Relaxed structures from a DFT study of these cases:
- tricarbonyl(1,3-cyclohexadiene)ruthenium adsorbed on a full inhibitor layer of (dimethylamino)trimethylsilane (bound by SiMe3(NMe2) → SiC5H14N* + ½ H2; 1.9 per nm²) on bare Ru(0001)
- the reaction Ru(chd)(CO)3 → Ru(chd)(CO)2* + CO* (Ru(chd)(CO)3 = tricarbonyl(1,3-cyclohexadiene)ruthenium) at a full inhibitor layer of (dimethylamino)trimethylsilane (bound by SiMe3(NMe2) → SiC5H14N* + ½ H2; 1.9 per nm²) on bare Ru(0001)
- the reaction Ru(chd)(CO)3 → Ru(chd)(CO)3* (between the inhibitors; Ru(chd)(CO)3 = tricarbonyl(1,3-cyclohexadiene)ruthenium) at a full inhibitor layer of (dimethylamino)trimethylsilane (bound by SiMe3(NMe2) → SiC5H14N* + ½ H2; 1.9 per nm²) on bare Ru(0001)
- the reaction Ru(chd)(CO)3 → C9H7O3Ru* + H* (by C-H scission; Ru(chd)(CO)3 = tricarbonyl(1,3-cyclohexadiene)ruthenium) at a full inhibitor layer of (dimethylamino)trimethylsilane (bound by SiMe3(NMe2) → SiC5H14N* + ½ H2; 1.9 per nm²) on bare Ru(0001)
- tricarbonyl(1,3-cyclohexadiene)ruthenium adsorbed on a full inhibitor layer of (dimethylamino)trimethylsilane (bound by SiMe3(NMe2) → SiC5H14N* + ½ H2; 1.9 per nm²), less one molecule per cell, on bare Ru(0001)
- the reaction Ru(chd)(CO)3 → Ru(chd)(CO)2* + CO* (Ru(chd)(CO)3 = tricarbonyl(1,3-cyclohexadiene)ruthenium) at a full inhibitor layer of (dimethylamino)trimethylsilane (bound by SiMe3(NMe2) → SiC5H14N* + ½ H2; 1.9 per nm²), less one molecule per cell, on bare Ru(0001)

They can include metastable forms and reference structures, such as a clean host or a free molecule. Learned potentials proposed many of the starting structures, and made any amorphous part.

A slab (C24H50N3O3Ru101Si3), relaxed in r2SCAN+rVV10 with the first 50 atoms held:
184
Lattice="13.485 0 0 -6.7425 11.6784 0 0 0 30" pbc="T T F"
Ru 0 1.557 6
Ru 2.697 1.557 6
Ru 5.394 1.557 6
Ru 8.091 1.557 6
Ru 10.788 1.557 6
Ru -1.349 3.893 6
Ru 1.348 3.893 6
Ru 4.045 3.893 6
Ru 6.742 3.893 6
Ru 9.439 3.893 6
Ru -2.697 6.229 6
Ru 0 6.229 6
Ru 2.697 6.229 6
Ru 5.394 6.229 6
Ru 8.091 6.229 6
Ru -4.046 8.564 6
Ru -1.349 8.564 6
Ru 1.348 8.564 6
Ru 4.045 8.564 6
Ru 6.742 8.564 6
Ru -5.394 10.9 6
Ru -2.697 10.9 6
Ru 0 10.9 6
Ru 2.697 10.9 6
Ru 5.394 10.9 6
Ru 1.348 0.779 8.126
Ru 4.045 0.779 8.126
Ru 6.742 0.779 8.126
Ru 9.439 0.779 8.126
Ru 12.136 0.779 8.126
Ru 0 3.114 8.126
Ru 2.697 3.114 8.126
Ru 5.394 3.114 8.126
Ru 8.091 3.114 8.126
Ru 10.788 3.114 8.126
Ru -1.349 5.45 8.126
Ru 1.348 5.45 8.126
Ru 4.045 5.45 8.126
Ru 6.742 5.45 8.126
Ru 9.439 5.45 8.126
Ru -2.697 7.786 8.126
Ru 0 7.786 8.126
Ru 2.697 7.786 8.126
Ru 5.394 7.786 8.126
Ru 8.091 7.786 8.126
Ru -4.046 10.121 8.126
Ru -1.349 10.121 8.126
Ru 1.348 10.121 8.126
Ru 4.045 10.121 8.126
Ru 6.742 10.121 8.126
Ru 2.698 1.545 10.222
Ru -0.003 1.562 10.236
Ru 5.39 1.554 10.247
Ru 1.329 3.903 10.238
Ru 4.056 3.899 10.228
Ru -2.691 6.212 10.241
Ru 2.692 6.233 10.242
Ru -4.052 8.547 10.223
Ru 1.345 8.576 10.247
Ru 4.039 8.57 10.239
Ru 6.721 8.573 10.233
Ru -5.394 10.894 10.195
Ru -2.695 10.891 10.218
Ru 0.01 10.904 10.201
Ru 2.696 10.901 10.246
Ru 8.103 1.562 10.264
Ru 10.785 1.58 10.274
Ru -1.351 3.895 10.26
Ru 6.75 3.898 10.261
Ru 9.439 3.892 10.276
Ru -0.014 6.205 10.265
Ru 5.398 6.238 10.25
Ru 8.074 6.227 10.257
Ru -1.341 8.577 10.258
Ru 5.393 10.907 10.252
Ru 6.747 0.788 12.291
Ru 12.109 0.792 12.285
Ru 2.697 3.123 12.285
Ru 5.391 3.112 12.259
Ru 8.111 3.113 12.292
Ru 10.794 3.132 12.318
Ru 1.379 5.493 12.282
Ru 4.025 5.48 12.271
Ru 9.399 5.478 12.33
Ru 8.114 7.725 12.334
Ru -2.672 7.845 12.304
Ru 0.045 7.77 12.294
Ru 2.703 7.784 12.279
Ru 5.32 7.78 12.295
Ru -4.043 10.122 12.269
Ru 1.351 10.124 12.328
Ru 4.038 10.105 12.268
Ru 6.737 10.185 12.345
Ru 1.372 0.846 12.389
Ru 4.079 0.845 12.42
Ru 9.489 0.769 12.385
Ru 6.68 5.413 12.393
Ru -1.357 5.483 12.442
Ru 0.041 3.164 12.548
Ru -1.334 10.128 12.503
H 6.739 8.53 13.183
C 1.363 2.269 13.838
C -2.456 9.049 13.848
C -5.156 11.147 13.906
H 2.38 2.878 14.04
C 0.312 10.968 14.027
H 6.866 0.419 14.183
C 8.642 6.949 14.237
H 9.14 5.924 14.262
C 4.319 1.116 14.381
O 7.312 10.632 14.431
H 0.671 6.907 14.526
H 11.745 0.816 14.638
H 6.669 3.163 14.622
H -0.54 10.497 14.561
Ru -3.271 11.006 14.576
N 9.656 0.449 14.721
Si -0.066 4.123 14.732
H 4.533 4.258 14.732
N 6.4 5.252 14.711
N -1.051 5.677 14.711
H -4.109 7.608 14.696
H 4.558 10.771 14.691
H 9.893 2.539 14.84
H 4.436 6.04 14.78
H 3.095 8.801 14.809
H 1.246 1.913 14.866
H 8.147 4.101 14.944
H -0.85 7.773 14.878
H 5.347 8.253 14.913
H 2.189 5.31 15.045
C 11.04 0.085 15.07
C 4.99 5.166 15.137
C -0.276 6.872 15.079
O -2.602 9.063 15.107
O 4.871 1.775 15.215
H 8.277 1.946 15.225
C 7.079 4.026 15.157
C 9.336 1.743 15.347
H 10.594 4.836 15.318
Si 1.718 10.868 15.262
Si 7.249 6.683 15.415
C 1.524 4.67 15.631
C -2.216 5.64 15.608
H -2.742 6.59 15.564
C 2.524 9.231 15.635
C 6.033 8.051 15.741
H 11.56 2.881 15.936
H 2.096 3.794 15.942
H 1.731 8.523 15.895
H 6.581 8.977 15.936
H -0.367 2.086 16.13
C -0.864 3.057 16.077
H 11.196 0.097 16.16
H 6.934 3.85 16.232
H 4.905 5.118 16.233
H -0.039 6.87 16.152
H 9.581 1.745 16.417
C -4.102 11.309 16.436
H 1.249 5.21 16.543
H 3.176 9.328 16.509
H -1.894 5.479 16.644
H 5.439 7.8 16.625
H 2.991 1.791 16.656
H -4.39 9.228 16.745
H 7.109 0.622 16.833
C 0.982 11.402 16.905
C 2.407 0.952 17.018
H -0.727 3.538 17.051
H 8.702 5.455 17.075
C 7.923 6.218 17.11
C -4.519 10.233 17.14
H 0.33 10.595 17.254
H 8.362 7.113 17.562
H 1.742 11.559 17.676
H 7.137 5.87 17.786
H 6.561 11.489 17.86
C 1.486 1.136 17.978
H 1.284 2.13 18.365
C -5.175 10.391 18.486
C -6.041 11.649 18.501
H 7.715 9.507 18.731
H -4.403 10.477 19.267
H 0.325 0.17 19.507

A slab (C15H42N3Ru100Si3), relaxed in r2SCAN+rVV10 with the first 50 atoms held:
163
Lattice="13.485 0 0 -6.7425 11.6784 0 0 0 25" pbc="T T F"
Ru 0 1.557 6
Ru 2.697 1.557 6
Ru 5.394 1.557 6
Ru 8.091 1.557 6
Ru 10.788 1.557 6
Ru -1.349 3.893 6
Ru 1.348 3.893 6
Ru 4.045 3.893 6
Ru 6.742 3.893 6
Ru 9.439 3.893 6
Ru -2.697 6.229 6
Ru 0 6.229 6
Ru 2.697 6.229 6
Ru 5.394 6.229 6
Ru 8.091 6.229 6
Ru -4.046 8.564 6
Ru -1.349 8.564 6
Ru 1.348 8.564 6
Ru 4.045 8.564 6
Ru 6.742 8.564 6
Ru -5.394 10.9 6
Ru -2.697 10.9 6
Ru 0 10.9 6
Ru 2.697 10.9 6
Ru 5.394 10.9 6
Ru 1.348 0.779 8.126
Ru 4.045 0.779 8.126
Ru 6.742 0.779 8.126
Ru 9.439 0.779 8.126
Ru 12.136 0.779 8.126
Ru 0 3.114 8.126
Ru 2.697 3.114 8.126
Ru 5.394 3.114 8.126
Ru 8.091 3.114 8.126
Ru 10.788 3.114 8.126
Ru -1.349 5.45 8.126
Ru 1.348 5.45 8.126
Ru 4.045 5.45 8.126
Ru 6.742 5.45 8.126
Ru 9.439 5.45 8.126
Ru -2.697 7.786 8.126
Ru 0 7.786 8.126
Ru 2.697 7.786 8.126
Ru 5.394 7.786 8.126
Ru 8.091 7.786 8.126
Ru -4.046 10.121 8.126
Ru -1.349 10.121 8.126
Ru 1.348 10.121 8.126
Ru 4.045 10.121 8.126
Ru 6.742 10.121 8.126
Ru 2.688 1.545 10.235
Ru 0 1.561 10.245
Ru 5.394 1.569 10.242
Ru 1.337 3.897 10.247
Ru 4.063 3.903 10.238
Ru 8.076 6.23 10.248
Ru -4.052 8.567 10.248
Ru 1.35 8.569 10.249
Ru 4.043 8.568 10.244
Ru 6.726 8.571 10.207
Ru -5.391 10.886 10.197
Ru 0.01 10.899 10.215
Ru 2.697 10.904 10.247
Ru 5.399 10.909 10.247
Ru 8.101 1.559 10.271
Ru 10.792 1.573 10.271
Ru -1.344 3.896 10.266
Ru 6.75 3.9 10.264
Ru 9.445 3.892 10.264
Ru -2.682 6.229 10.27
Ru -0.005 6.204 10.271
Ru 2.697 6.23 10.253
Ru 5.402 6.237 10.255
Ru -1.35 8.566 10.265
Ru -2.696 10.894 10.256
Ru 1.358 0.795 12.346
Ru 4.057 0.764 12.282
Ru 6.725 0.791 12.319
Ru 12.135 0.771 12.299
Ru 2.737 3.091 12.307
Ru 5.404 3.095 12.28
Ru 8.105 3.112 12.298
Ru 10.792 3.117 12.316
Ru 1.39 5.488 12.308
Ru 4.038 5.464 12.278
Ru 9.42 5.472 12.303
Ru -2.723 7.841 12.295
Ru 0.031 7.77 12.291
Ru 2.707 7.793 12.286
Ru 5.384 7.827 12.275
Ru 8.1 7.79 12.298
Ru -1.336 10.129 12.335
Ru 1.347 10.122 12.33
Ru 4.075 10.104 12.272
Ru -4.051 10.164 12.289
Ru 6.773 10.15 12.27
Ru 9.49 0.764 12.396
Ru -1.367 5.47 12.447
Ru 6.694 5.452 12.405
Ru 0.062 3.14 12.554
C 1.437 2.183 13.817
C 0.212 10.926 13.997
H 2.44 2.792 14.068
C 8.978 7.059 14.066
H 6.672 0.364 14.181
H 9.301 5.963 14.173
H -0.678 10.382 14.411
H 0.317 7.158 14.504
H -3.664 7.65 14.475
N 9.543 0.475 14.742
Si -0.038 4.211 14.676
N 6.55 5.589 14.736
N -1.18 5.667 14.733
H 5.747 8.692 14.696
H 11.618 0.875 14.787
H 1.279 1.784 14.821
H 4.584 4.832 14.828
H 2.093 5.652 14.85
H 4.681 6.604 14.818
H 3.108 8.883 14.843
H 4.463 10.831 14.803
H 9.834 2.551 14.878
H 6.526 3.492 14.879
H -1.312 7.766 14.915
H 8.132 4.221 15.014
H 8.164 2.023 15.089
C -0.592 6.96 15.098
C 10.909 0.132 15.181
C 5.151 5.696 15.2
Si 1.607 10.871 15.244
C 9.199 1.781 15.328
C 7.085 4.336 15.298
H 10.57 4.611 15.327
Si 7.545 7.016 15.262
C 1.541 4.931 15.466
C 6.494 8.54 15.483
H 7.148 9.419 15.454
C 2.456 9.254 15.638
H 2.233 4.122 15.708
C -2.302 5.45 15.656
H -2.919 6.341 15.707
H 1.686 8.496 15.806
H 11.767 2.829 16.004
H -0.099 2.174 16.133
C -0.669 3.103 16.095
H -0.303 6.986 16.159
H 10.987 0.136 16.28
H 5.095 5.692 16.3
H 9.336 1.787 16.419
H 6.997 4.316 16.393
H 1.272 5.428 16.404
H 5.986 8.515 16.453
H 3.032 9.351 16.564
H -1.936 5.25 16.669
H 7.01 0.626 16.832
C 0.873 11.398 16.898
C 8.16 6.654 17.008
H -0.534 3.605 17.058
H 8.807 5.78 17.09
H 0.219 10.593 17.248
H 8.726 7.52 17.366
H 7.32 6.516 17.696
H 1.636 11.55 17.666

A slab (C19H36N2O3Ru101Si2), relaxed in r2SCAN+rVV10 with the first 50 atoms held:
163
Lattice="13.485 0 0 -6.7425 11.6784 0 0 0 25" pbc="T T F"
Ru 0 1.557 6
Ru 2.697 1.557 6
Ru 5.394 1.557 6
Ru 8.091 1.557 6
Ru 10.788 1.557 6
Ru -1.349 3.893 6
Ru 1.348 3.893 6
Ru 4.045 3.893 6
Ru 6.742 3.893 6
Ru 9.439 3.893 6
Ru -2.697 6.229 6
Ru 0 6.229 6
Ru 2.697 6.229 6
Ru 5.394 6.229 6
Ru 8.091 6.229 6
Ru -4.046 8.564 6
Ru -1.349 8.564 6
Ru 1.348 8.564 6
Ru 4.045 8.564 6
Ru 6.742 8.564 6
Ru -5.394 10.9 6
Ru -2.697 10.9 6
Ru 0 10.9 6
Ru 2.697 10.9 6
Ru 5.394 10.9 6
Ru 1.348 0.779 8.126
Ru 4.045 0.779 8.126
Ru 6.742 0.779 8.126
Ru 9.439 0.779 8.126
Ru 12.136 0.779 8.126
Ru 0 3.114 8.126
Ru 2.697 3.114 8.126
Ru 5.394 3.114 8.126
Ru 8.091 3.114 8.126
Ru 10.788 3.114 8.126
Ru -1.349 5.45 8.126
Ru 1.348 5.45 8.126
Ru 4.045 5.45 8.126
Ru 6.742 5.45 8.126
Ru 9.439 5.45 8.126
Ru -2.697 7.786 8.126
Ru 0 7.786 8.126
Ru 2.697 7.786 8.126
Ru 5.394 7.786 8.126
Ru 8.091 7.786 8.126
Ru -4.046 10.121 8.126
Ru -1.349 10.121 8.126
Ru 1.348 10.121 8.126
Ru 4.045 10.121 8.126
Ru 6.742 10.121 8.126
Ru -0.001 1.571 10.24
Ru 8.091 1.562 10.243
Ru 4.056 3.898 10.247
Ru 6.751 3.889 10.238
Ru 9.437 3.891 10.221
Ru 5.393 6.227 10.239
Ru 8.095 6.236 10.224
Ru -4.035 8.568 10.249
Ru -1.335 8.567 10.249
Ru 4.048 8.565 10.244
Ru 6.738 8.559 10.231
Ru -2.683 10.897 10.247
Ru 0.011 10.894 10.249
Ru 2.685 1.565 10.261
Ru 5.393 1.558 10.26
Ru 10.791 1.557 10.253
Ru -1.342 3.893 10.263
Ru 1.344 3.889 10.259
Ru -2.711 6.211 10.268
Ru -0.001 6.225 10.256
Ru 2.691 6.227 10.253
Ru 1.348 8.571 10.263
Ru -5.404 10.911 10.268
Ru 2.69 10.888 10.257
Ru 5.391 10.905 10.264
Ru 1.358 0.758 12.326
Ru 4.049 0.787 12.272
Ru 6.743 0.811 12.272
Ru 9.467 0.798 12.28
Ru 12.107 0.78 12.278
Ru 2.73 3.132 12.324
Ru 5.41 3.074 12.299
Ru 8.124 3.094 12.289
Ru 10.757 3.116 12.282
Ru -1.341 5.424 12.289
Ru 1.359 5.472 12.281
Ru 4.006 5.489 12.288
Ru -2.662 7.777 12.304
Ru 0.023 7.769 12.309
Ru 2.723 7.75 12.286
Ru 8.105 7.787 12.349
Ru -4.044 10.145 12.277
Ru -1.362 10.147 12.328
Ru 4.037 10.145 12.286
Ru 6.717 10.131 12.321
Ru -0.006 3.105 12.396
Ru 6.696 5.4 12.393
Ru 9.419 5.446 12.422
Ru 5.35 7.748 12.383
Ru 1.358 10.142 12.391
C 6.679 8.35 13.819
C 9.522 6.753 13.966
C 6.541 4.765 14.195
H 3.123 3.792 14.255
C 1.637 0.495 14.428
O -2.94 7.319 14.415
H 0.235 7.266 14.386
O 6.589 9.476 14.394
C -1.621 10.344 14.44
H 9.149 0.497 14.619
H 2.655 0.162 14.694
H 11.314 2.794 14.724
N -0.06 3.004 14.671
Ru 7.632 6.598 14.672
N 1.392 10.309 14.665
H 7.379 0.622 14.776
H 12.214 1.26 14.798
H -1.013 4.882 14.835
H -2.51 9.788 14.775
H 3.489 10.066 14.819
H -5.793 11.41 14.804
H -1.751 11.392 14.751
O 6.123 3.887 14.892
H 0.76 4.946 14.887
H 2.567 8.553 14.885
C 8.257 0.042 15.083
C -1.276 2.305 15.135
C 2.891 3.227 15.191
C -0.113 4.376 15.212
C 2.571 9.597 15.202
Si 1.408 2.103 15.282
C -0.027 7.776 15.336
Si -0.17 9.632 15.326
H 3.794 2.658 15.423
H -0.98 7.351 15.656
H 2.802 4.028 15.933
H -5.121 9.025 15.943
H 0.752 7.467 16.04
H 8.372 0.121 16.172
H 12.14 2.326 16.231
H 8.172 4.318 16.311
H -0.159 4.372 16.311
C 8.307 7.992 16.271
H 2.597 9.649 16.301
H -3.15 5.6 16.381
C 8.217 5.393 16.458
C 7.012 7.468 16.539
H 6.107 8.063 16.525
C 6.977 6.054 16.68
H -3.083 7.891 16.722
H 6.043 5.514 16.763
C 9.508 5.932 17.015
C 1.132 1.811 17.123
C -4.017 7.462 17.082
C -0.248 10.12 17.144
H 0.372 1.05 17.313
H -0.445 11.185 17.282
H 2.071 1.437 17.541
H -1.082 9.578 17.599
H 0.866 2.712 17.682
H 0.651 9.861 17.711
H 9.682 5.496 18.008
H -4.146 7.797 18.119

A slab (C19H36N2O3Ru101Si2), relaxed in r2SCAN+rVV10 with the first 50 atoms held:
163
Lattice="13.485 0 0 -6.7425 11.6784 0 0 0 25" pbc="T T F"
Ru 0 1.557 6
Ru 2.697 1.557 6
Ru 5.394 1.557 6
Ru 8.091 1.557 6
Ru 10.788 1.557 6
Ru -1.349 3.893 6
Ru 1.348 3.893 6
Ru 4.045 3.893 6
Ru 6.742 3.893 6
Ru 9.439 3.893 6
Ru -2.697 6.229 6
Ru 0 6.229 6
Ru 2.697 6.229 6
Ru 5.394 6.229 6
Ru 8.091 6.229 6
Ru -4.046 8.564 6
Ru -1.349 8.564 6
Ru 1.348 8.564 6
Ru 4.045 8.564 6
Ru 6.742 8.564 6
Ru -5.394 10.9 6
Ru -2.697 10.9 6
Ru 0 10.9 6
Ru 2.697 10.9 6
Ru 5.394 10.9 6
Ru 1.348 0.779 8.126
Ru 4.045 0.779 8.126
Ru 6.742 0.779 8.126
Ru 9.439 0.779 8.126
Ru 12.136 0.779 8.126
Ru 0 3.114 8.126
Ru 2.697 3.114 8.126
Ru 5.394 3.114 8.126
Ru 8.091 3.114 8.126
Ru 10.788 3.114 8.126
Ru -1.349 5.45 8.126
Ru 1.348 5.45 8.126
Ru 4.045 5.45 8.126
Ru 6.742 5.45 8.126
Ru 9.439 5.45 8.126
Ru -2.697 7.786 8.126
Ru 0 7.786 8.126
Ru 2.697 7.786 8.126
Ru 5.394 7.786 8.126
Ru 8.091 7.786 8.126
Ru -4.046 10.121 8.126
Ru -1.349 10.121 8.126
Ru 1.348 10.121 8.126
Ru 4.045 10.121 8.126
Ru 6.742 10.121 8.126
Ru 0.002 1.568 10.245
Ru 2.688 1.56 10.249
Ru 5.396 1.556 10.242
Ru 8.093 1.55 10.25
Ru -1.354 3.892 10.249
Ru 6.743 3.87 10.222
Ru -2.703 6.227 10.249
Ru 0 6.221 10.239
Ru 5.374 6.236 10.227
Ru 8.086 6.24 10.229
Ru -4.029 8.554 10.24
Ru 4.047 8.562 10.249
Ru -2.685 10.89 10.239
Ru 10.776 1.553 10.259
Ru 1.341 3.889 10.255
Ru 4.043 3.901 10.261
Ru 9.442 3.914 10.266
Ru 2.686 6.227 10.259
Ru -1.344 8.555 10.254
Ru 1.35 8.577 10.265
Ru 6.737 8.564 10.254
Ru -5.398 10.914 10.251
Ru 0.005 10.892 10.255
Ru 2.694 10.89 10.26
Ru 5.389 10.898 10.253
Ru 1.339 0.742 12.316
Ru 4.061 0.777 12.266
Ru 6.714 0.808 12.273
Ru 9.47 0.776 12.288
Ru 12.105 0.777 12.276
Ru 2.715 3.103 12.31
Ru 5.394 3.076 12.266
Ru 8.097 3.084 12.341
Ru 10.799 3.077 12.288
Ru -1.352 5.443 12.34
Ru 6.707 5.413 12.296
Ru 1.306 5.462 12.283
Ru 3.997 5.453 12.326
Ru -2.706 7.782 12.336
Ru 0.015 7.774 12.304
Ru 2.683 7.779 12.284
Ru 8.093 7.891 12.304
Ru -4.058 10.099 12.271
Ru -1.375 10.135 12.338
Ru 4.085 10.124 12.295
Ru 6.736 10.1 12.3
Ru -0.002 3.113 12.402
Ru 5.406 7.794 12.423
Ru 1.361 10.144 12.391
Ru 9.359 5.49 12.533
C -2.665 5.916 13.84
C 5.422 6.327 13.907
C 8.096 4.754 14.015
H 3.192 3.492 14.308
C 1.309 0.308 14.399
O 4.423 5.775 14.433
H 9.188 0.572 14.546
O 8.115 3.632 14.544
Ru 7.336 6.583 14.451
H 0.386 7.39 14.478
C -1.612 10.357 14.456
H 7.414 0.709 14.719
N 0.053 3.071 14.685
N 1.417 10.386 14.657
H -6.304 11.396 14.721
H -4.533 11.441 14.728
H -1.813 11.399 14.749
H 11.425 3.277 14.782
H 1.249 4.828 14.784
H -2.469 9.758 14.805
H 3.51 10.145 14.824
H 12.018 1.607 14.929
H 2.592 8.631 14.906
C 8.294 0.13 15.026
H -0.496 5.087 15.011
O -2.529 6.035 15.029
H 3.806 2.11 15.221
C -1.267 2.647 15.206
C 2.979 2.825 15.175
C 0.334 4.422 15.23
H -5.308 9.365 15.167
C 2.592 9.679 15.211
Si 1.343 1.929 15.272
C 0.035 7.875 15.41
Si -0.133 9.724 15.359
H 5.726 9.318 15.576
H -0.927 7.422 15.654
C 7.703 8.535 15.678
H -3.886 7.501 15.932
H 3.08 3.513 16.021
H 8.428 0.247 16.109
C 8.53 7.49 16.102
H 0.758 7.581 16.178
H -1.306 2.746 16.298
H 0.464 4.385 16.322
C 6.366 8.823 16.312
H 2.612 9.74 16.309
C 6.474 6.31 16.463
C 7.889 6.287 16.523
H 4.679 7.457 16.465
H 5.954 5.365 16.589
H 8.466 5.399 16.748
C 5.697 7.547 16.85
C 1.029 1.638 17.106
H 6.525 9.548 17.123
C -0.201 10.289 17.153
H -0.4 11.358 17.249
H 0.15 1.012 17.278
H 1.892 1.099 17.508
H -1.029 9.762 17.636
H 0.917 2.553 17.693
H 0.703 10.057 17.723
H 5.616 7.589 17.943

A slab (C10H28N2Ru100Si2), relaxed in r2SCAN+rVV10 with the first 50 atoms held:
142
Lattice="13.485 0 0 -6.7425 11.6784 0 0 0 25" pbc="T T F"
Ru 0 1.557 6
Ru 2.697 1.557 6
Ru 5.394 1.557 6
Ru 8.091 1.557 6
Ru 10.788 1.557 6
Ru -1.349 3.893 6
Ru 1.348 3.893 6
Ru 4.045 3.893 6
Ru 6.742 3.893 6
Ru 9.439 3.893 6
Ru -2.697 6.229 6
Ru 0 6.229 6
Ru 2.697 6.229 6
Ru 5.394 6.229 6
Ru 8.091 6.229 6
Ru -4.046 8.564 6
Ru -1.349 8.564 6
Ru 1.348 8.564 6
Ru 4.045 8.564 6
Ru 6.742 8.564 6
Ru -5.394 10.9 6
Ru -2.697 10.9 6
Ru 0 10.9 6
Ru 2.697 10.9 6
Ru 5.394 10.9 6
Ru 1.348 0.779 8.126
Ru 4.045 0.779 8.126
Ru 6.742 0.779 8.126
Ru 9.439 0.779 8.126
Ru 12.136 0.779 8.126
Ru 0 3.114 8.126
Ru 2.697 3.114 8.126
Ru 5.394 3.114 8.126
Ru 8.091 3.114 8.126
Ru 10.788 3.114 8.126
Ru -1.349 5.45 8.126
Ru 1.348 5.45 8.126
Ru 4.045 5.45 8.126
Ru 6.742 5.45 8.126
Ru 9.439 5.45 8.126
Ru -2.697 7.786 8.126
Ru 0 7.786 8.126
Ru 2.697 7.786 8.126
Ru 5.394 7.786 8.126
Ru 8.091 7.786 8.126
Ru -4.046 10.121 8.126
Ru -1.349 10.121 8.126
Ru 1.348 10.121 8.126
Ru 4.045 10.121 8.126
Ru 6.742 10.121 8.126
Ru -0.002 1.561 10.232
Ru 8.092 1.559 10.248
Ru -1.348 3.902 10.248
Ru -4.043 8.551 10.204
Ru 4.044 8.564 10.241
Ru -5.396 10.899 10.235
Ru -2.696 10.883 10.243
Ru 2.681 1.567 10.257
Ru 5.402 1.564 10.25
Ru 10.785 1.558 10.257
Ru 1.346 3.883 10.265
Ru 4.046 3.897 10.261
Ru 6.738 3.898 10.256
Ru 9.437 3.895 10.254
Ru -2.697 6.227 10.256
Ru 0.002 6.225 10.251
Ru 2.697 6.233 10.252
Ru 5.395 6.227 10.253
Ru 8.085 6.227 10.252
Ru -1.352 8.571 10.253
Ru 1.353 8.577 10.256
Ru 6.75 8.563 10.253
Ru 0.005 10.891 10.264
Ru 2.692 10.898 10.252
Ru 5.403 10.909 10.264
Ru 12.136 0.745 12.291
Ru 4.046 0.771 12.292
Ru 6.745 0.821 12.282
Ru 9.457 0.807 12.288
Ru 5.422 3.123 12.302
Ru 8.08 3.12 12.307
Ru 10.748 3.14 12.293
Ru -1.378 5.492 12.286
Ru 1.37 5.471 12.28
Ru 4.052 5.478 12.306
Ru 6.742 5.453 12.31
Ru 9.429 5.467 12.304
Ru -2.718 7.779 12.29
Ru 0 7.765 12.305
Ru 2.724 7.755 12.284
Ru 5.41 7.79 12.299
Ru 8.107 7.801 12.298
Ru 4.092 10.126 12.288
Ru 6.71 10.098 12.31
Ru -4.068 10.164 12.327
Ru -0.062 3.136 12.365
Ru 2.72 3.16 12.352
Ru -1.324 10.114 12.374
Ru 1.392 10.139 12.396
Ru 1.357 0.789 12.498
C -4.079 11.554 13.82
H 3.601 0.516 14.102
H 3.155 3.574 14.43
H 0.352 7.205 14.429
C -1.328 10.203 14.518
H 9.346 0.462 14.562
Si 1.129 1.892 14.587
N -0.236 3.128 14.553
H 11.812 1.578 14.717
H 11.132 3.229 14.653
H 3.734 10.037 14.703
N 1.624 10.257 14.666
H 7.588 0.553 14.847
H 0.9 4.896 14.787
H 2.829 8.512 14.816
H -4.293 11.099 14.791
H -1.469 11.252 14.806
H -0.86 5.105 14.892
H -2.223 9.661 14.851
C 11.966 2.613 15.04
C 2.642 2.893 15.149
C 2.838 9.559 15.13
C 1.751 11.666 15.085
C -0.024 4.443 15.157
C 0.239 7.692 15.415
Si 0.121 9.546 15.407
H 3.416 2.206 15.495
H -0.694 7.31 15.841
H -0.03 0.066 15.895
H 2.368 3.547 15.982
H 1.07 7.329 16.026
C 0.692 0.856 16.113
H 11.922 2.65 16.137
H 8.696 0.064 16.162
H 2.928 9.609 16.225
H 0.027 4.37 16.254
H 1.592 0.386 16.514
H 0.282 1.492 16.904
C 0.109 10.056 17.219
H -0.073 11.124 17.355
H -0.709 9.524 17.713
H 1.028 9.795 17.751
